Relaxed surfaces of Y3CuO6 (P-1)

Miller indices refer to the conventional cell with roughly a = 3.6 Å, b = 5.4 Å, c = 6.9 Å, alpha = 90.7°, beta = 102.4°, gamma = 91.6°. A slab's termination, or an adsorbate's site, needn't be the most stable one. Unless it was free, the lattice is the bulk crystal's, which may come from another functional.

A (12-1) slab (10 Cu, 60 O and 30 Y atoms), relaxed in r2SCAN+U:
100
Lattice="6.9994 0 0 -2.3097 17.5397 0 0 0 25.844" pbc="T T F"
O 3.74 13.309 7.587
O 2.962 9.177 7.653
Y 3.805 11.252 7.971
O 3.486 0.722 8.485
O 4.026 5.607 8.569
O -1.271 9.841 8.58
O 5.922 2.598 8.736
Y 4.524 7.891 8.652
Y 0.181 16.349 8.688
Cu 4.909 4.082 8.823
O -0.412 14.172 8.764
Y 5.571 0.314 8.932
Y 1.132 9.026 8.914
O 1.668 11.265 8.922
Cu 0.579 12.737 9.007
O -0.087 7.067 9.204
O 2.331 15.778 9.27
O -1.924 16.624 9.274
Y 4.271 14.252 9.43
O 1.761 3.435 9.755
Y 2.016 5.607 9.782
O 2.657 7.773 9.859
O 4.222 11.96 9.972
Y 3.102 1.875 10.406
O 4.586 3.713 10.548
O 0.092 12.323 10.697
Y -0.129 2.973 10.831
O 5.178 8.233 10.796
Y -1.338 10.492 10.77
O 0.49 16.868 10.789
Cu -0.77 6.775 10.932
O 5.55 0.884 11.028
O 0.182 5.234 11.029
O 2.612 13.899 10.981
Cu 1.627 15.44 10.962
Y 2.294 11.604 11.17
O 0.966 9.622 11.286
O 1.307 1.555 11.657
Y -1.607 16.919 11.672
O -1.855 14.686 11.786
O 2.774 5.857 11.855
Y 3.244 8.106 12.012
O 3.804 10.279 12.062
O 3.903 2.195 12.585
Y 4.335 4.516 12.694
O 5.644 6.452 12.69
Y -0.382 13.313 12.724
O 1.056 15.104 12.654
Cu 4.871 0.653 12.78
O -0.585 10.94 12.905
O 3.523 16.649 12.939
Cu 0.377 9.396 13.064
Y 3.321 14.276 13.12
O -0.396 3.598 13.154
Y 0.913 5.533 13.15
O 1.883 12.485 13.19
O 1.345 7.855 13.259
Y 2.004 1.943 13.832
O -0.865 17.31 13.782
O 2.474 4.193 13.989
O 4.793 12.903 14.058
O 3.941 8.494 14.187
Y 4.545 10.67 14.172
O 4.282 0.428 14.558
Y 0.645 15.985 14.674
O 5.066 4.815 14.815
O -0.302 9.166 14.816
Cu 6.018 3.274 14.912
Cu 1.311 12.149 14.882
O 0.326 13.691 14.863
O 0.071 1.817 15.048
Y 5.377 7.076 15.013
O 2.448 10.721 15.055
O 2.846 15.266 15.147
Y 4.277 17.097 15.074
O 0.662 6.337 15.296
Y 2.146 8.174 15.438
O -1.284 15.629 15.872
O 2.591 2.277 15.986
Y 3.232 4.443 16.062
O 3.488 6.615 16.089
Y -1.333 13.337 16.414
O 5.335 2.982 16.64
O 4.862 10.965 16.57
O 0.608 11.811 16.574
Cu 2.359 14.852 16.837
Y 4.116 1.024 16.93
Y -0.323 9.736 16.913
O 1.271 16.324 16.922
Cu 0.339 5.968 17.021
O -0.674 7.451 17.108
O 3.351 13.417 17.08
Y 0.725 2.159 17.192
Y 2.757 11.24 17.156
O 6.519 0.208 17.264
O 1.222 4.442 17.275
O 1.763 9.327 17.359
Y -0.866 16.337 17.873
O 2.287 0.873 18.191
O -0.802 14.28 18.257
